Relaxed structures from a DFT study of gaseous TiCl2(OH)2; name: dichlorodihydroxotitanium

They can include metastable forms and fragments. An ion may have rearranged or come apart. Learned potentials proposed many of the starting structures.

The neutral form of TiCl2(OH)2 (2 Cl, 2 H, 2 O and 1 Ti atoms, singlet), relaxed in ωB97X-D3(BJ):
7
pbc="F F F"
Ti -0.296 0.098 0.198
Cl -2.341 0.063 -0.606
Cl -0.195 1.561 1.834
O 0.165 -1.507 0.776
H 0.863 -2.123 0.542
O 0.816 0.586 -1.077
H 0.988 1.322 -1.667

The cation of TiCl2(OH)2 (2 Cl, 2 H, 2 O and 1 Ti atoms, charge +1, doublet), relaxed in ωB97X-D3(BJ):
7
pbc="F F F"
Ti -0.148 0.011 0.123
Cl -2.416 0.001 0.278
Cl -0.737 0.241 2.308
O 0.566 -1.491 -0.289
H 1.129 -2.168 -0.682
O 0.529 1.408 -0.604
H 1.077 1.998 -1.134

The anion of TiCl2(OH)2 (2 Cl, 2 H, 2 O and 1 Ti atoms, charge -1, doublet), relaxed in ωB97X-D3(BJ):
7
pbc="F F F"
Ti -0.008 -0.013 -0.009
Cl -1.537 -1.496 0.998
Cl 0.109 -0.672 -2.267
O 1.665 -0.285 0.767
H 2.088 -1.147 0.766
O -0.73 1.705 0.062
H -1.587 1.909 -0.318
